Relaxed crystal structures

Ag2Bi2SeS3 (Imm2), relaxed in r2SCAN+rVV10:
{"group": "Imm2", "cell": {"a": 5.578, "b": 5.687, "c": 11.46}, "sites": [["Ag", "2a", 0, 0, 0], ["Ag", "2b", 0, 0.5, 0.2397], ["Bi", "2a", 0, 0, 0.4878], ["Bi", "2b", 0, 0.5, 0.7407], ["Se", "2a", 0, 0, 0.7465], ["S", "2a", 0, 0, 0.245], ["S", "2b", 0, 0.5, 0.4966], ["S", "2b", 0, 0.5, 0.9896]]}

KBaPtBi (Ama2), relaxed in r2SCAN+rVV10:
{"group": "Ama2", "cell": {"a": 7.045, "b": 7.286, "c": 10.574}, "sites": [["Pt", "4a", 0, 0, 0], ["Bi", "4b", 0.25, 0.2858, 0.0077], ["K", "4b", 0.25, 0.7166, 0.1795], ["Ba", "4b", 0.25, 0.7323, 0.8484]]}

KBaBi (P63/mmc), relaxed in r2SCAN+rVV10:
{"group": "P6_3/mmc", "cell": {"a": 6.085, "c": 7.49}, "sites": [["K", "2a", 0, 0, 0], ["Ba", "2d", "1/3", "2/3", 0.75], ["Bi", "2c", "1/3", "2/3", 0.25]]}

KBaPtBi (Ama2), relaxed in HSEsol:
{"group": "Ama2", "cell": {"a": 6.9, "b": 7.32, "c": 10.545}, "sites": [["Pt", "4a", 0, 0, 0], ["Bi", "4b", 0.25, 0.2837, 0.0098], ["K", "4b", 0.25, 0.7102, 0.1819], ["Ba", "4b", 0.25, 0.7267, 0.8513]]}

RbBiSe2 (P63/mmc), relaxed in r2SCAN+rVV10:
{"group": "P6_3/mmc", "cell": {"a": 4.277, "c": 16.001}, "sites": [["Rb", "2d", "1/3", "2/3", 0.75], ["Bi", "2a", 0, 0, 0], ["Se", "4f", "1/3", "2/3", 0.1029]]}

RbLi2Bi3Se6 (C2/m), relaxed in r2SCAN+rVV10:
{"group": "C2/m", "cell": {"a": 7.256, "b": 12.604, "c": 15.289, "beta": 98.02}, "sites": [["Rb", "4g", 0, 0.332, 0], ["Li", "8j", 0.7965, 0.3426, 0.4484], ["Bi", "4i", 0.4068, 0, 0.266], ["Bi", "8j", 0.4081, 0.3358, 0.2667], ["Se", "4i", 0.7144, 0, 0.1574], ["Se", "8j", 0.7136, 0.3346, 0.1613], ["Se", "4i", 0.1148, 0, 0.3817], ["Se", "8j", 0.1113, 0.3275, 0.3848]]}

RbLi2Bi3Se3S3 (C2/m), relaxed in r2SCAN+rVV10:
{"group": "C2/m", "cell": {"a": 7.12, "b": 12.373, "c": 15.03, "beta": 97.97}, "sites": [["Rb", "4g", 0, 0.3308, 0], ["Li", "8j", 0.797, 0.344, 0.4517], ["Bi", "4i", 0.4146, 0, 0.274], ["Bi", "8j", 0.4108, 0.3366, 0.2766], ["Se", "4i", 0.7199, 0, 0.1596], ["Se", "8j", 0.717, 0.3341, 0.1671], ["S", "4i", 0.1286, 0, 0.3841], ["S", "8j", 0.11, 0.3235, 0.3887]]}

RbLi2Bi3Te3S3 (C2/m), relaxed in r2SCAN+rVV10:
{"group": "C2/m", "cell": {"a": 7.361, "b": 12.781, "c": 15.637, "beta": 97.95}, "sites": [["Rb", "4g", 0, 0.3295, 0], ["Li", "8j", 0.8015, 0.3427, 0.4527], ["Bi", "4i", 0.4264, 0, 0.2893], ["Bi", "8j", 0.4178, 0.3371, 0.2914], ["Te", "4i", 0.7287, 0, 0.1634], ["Te", "8j", 0.7225, 0.3338, 0.1754], ["S", "4i", 0.1452, 0, 0.3904], ["S", "8j", 0.1127, 0.3208, 0.3939]]}

RbNa2Bi3Te3S3 (C2/m), relaxed in r2SCAN+rVV10:
{"group": "C2/m", "cell": {"a": 7.375, "b": 13.004, "c": 15.992, "beta": 94.95}, "sites": [["Rb", "4g", 0, 0.3319, 0], ["Na", "8j", 0.7525, 0.3592, 0.463], ["Bi", "4i", 0.3789, 0, 0.2734], ["Bi", "8j", 0.3753, 0.3334, 0.2838], ["Te", "4i", 0.6938, 0, 0.1638], ["Te", "8j", 0.6926, 0.3368, 0.1662], ["S", "4i", 0.0486, 0, 0.3752], ["S", "8j", 0.0714, 0.32, 0.3817]]}

RbLi2Bi2SbSe3S3 (C2/m), relaxed in r2SCAN+rVV10:
{"group": "C2/m", "cell": {"a": 7.08, "b": 12.342, "c": 15.028, "beta": 97.65}, "sites": [["Rb", "4g", 0, 0.3273, 0], ["Li", "8j", 0.7917, 0.3473, 0.4512], ["Sb", "4i", 0.3964, 0, 0.2625], ["Bi", "8j", 0.4007, 0.3369, 0.282], ["Se", "4i", 0.6956, 0, 0.1616], ["Se", "8j", 0.7128, 0.3406, 0.1665], ["S", "4i", 0.1043, 0, 0.3826], ["S", "8j", 0.1084, 0.3172, 0.3902]]}

RbLi2Bi2SbTe3Se3 (C2/m), relaxed in r2SCAN+rVV10:
{"group": "C2/m", "cell": {"a": 7.455, "b": 12.951, "c": 15.913, "beta": 98.03}, "sites": [["Rb", "4g", 0, 0.3285, 0], ["Li", "8j", 0.7967, 0.3424, 0.4502], ["Sb", "4i", 0.4043, 0, 0.2779], ["Bi", "8j", 0.4056, 0.3359, 0.2835], ["Te", "4i", 0.7071, 0, 0.1633], ["Te", "8j", 0.7156, 0.3389, 0.1698], ["Se", "4i", 0.1235, 0, 0.3853], ["Se", "8j", 0.1106, 0.3242, 0.3905]]}

RbLi2Bi2SbTe3Se3 (P3m1), no spin, relaxed in r2SCAN+rVV10:
{"group": "P3m1", "cell": {"a": 4.268, "c": 21.981}, "sites": [["Rb", "1a", 0, 0, 0], ["Te", "1b", "1/3", "2/3", 0.12], ["Bi", "1c", "2/3", "1/3", 0.2053], ["Se", "1a", 0, 0, 0.2815], ["Li", "1b", "1/3", "2/3", 0.3481], ["Se", "1c", "2/3", "1/3", 0.4186], ["Bi", "1a", 0, 0, 0.4939], ["Se", "1b", "1/3", "2/3", 0.5707], ["Li", "1c", "2/3", "1/3", 0.6362], ["Te", "1a", 0, 0, 0.7172], ["Sb", "1b", "1/3", "2/3", 0.7999], ["Te", "1c", "2/3", "1/3", 0.882]]}

RbLi2Bi2SbTe3Se3 (R3m), no spin, relaxed in r2SCAN+rVV10:
{"group": "R3m", "cell": {"a": 4.302, "c": 68.955}, "sites": [["Rb", "3a", 0, 0, 0], ["Te", "3a", 0, 0, 0.7068], ["Bi", "3a", 0, 0, 0.3998], ["Se", "3a", 0, 0, 0.0916], ["Li", "3a", 0, 0, 0.7739], ["Se", "3a", 0, 0, 0.8099], ["Bi", "3a", 0, 0, 0.4985], ["Se", "3a", 0, 0, 0.1909], ["Li", "3a", 0, 0, 0.8728], ["Te", "3a", 0, 0, 0.9125], ["Sb", "3a", 0, 0, 0.6041], ["Te", "3a", 0, 0, 0.2974]]}

RbLi2Bi2SbTe3Se3 (Cm), relaxed in r2SCAN+rVV10:
{"group": "Cm", "cell": {"a": 7.453, "b": 12.944, "c": 16.444, "beta": 106.47}, "sites": [["Rb", "4b", 0, 0.3302, 0], ["Li", "4b", 0.6105, 0.3415, 0.4508], ["Li", "4b", 0.0516, 0.3433, 0.5495], ["Sb", "2a", 0.1603, 0, 0.2794], ["Sb", "2a", 0.5013, 0, 0.7231], ["Bi", "4b", 0.1648, 0.3374, 0.2838], ["Bi", "4b", 0.4972, 0.3359, 0.716], ["Te", "2a", 0.4201, 0, 0.1633], ["Te", "2a", 0.2354, 0, 0.8363], ["Te", "4b", 0.4405, 0.3383, 0.1706], ["Te", "4b", 0.2252, 0.3384, 0.8303], ["Se", "2a", 0.9173, 0, 0.3862], ["Se", "2a", 0.7474, 0, 0.6148], ["Se", "4b", 0.9041, 0.3244, 0.3908], ["Se", "4b", 0.7572, 0.3241, 0.6096]]}
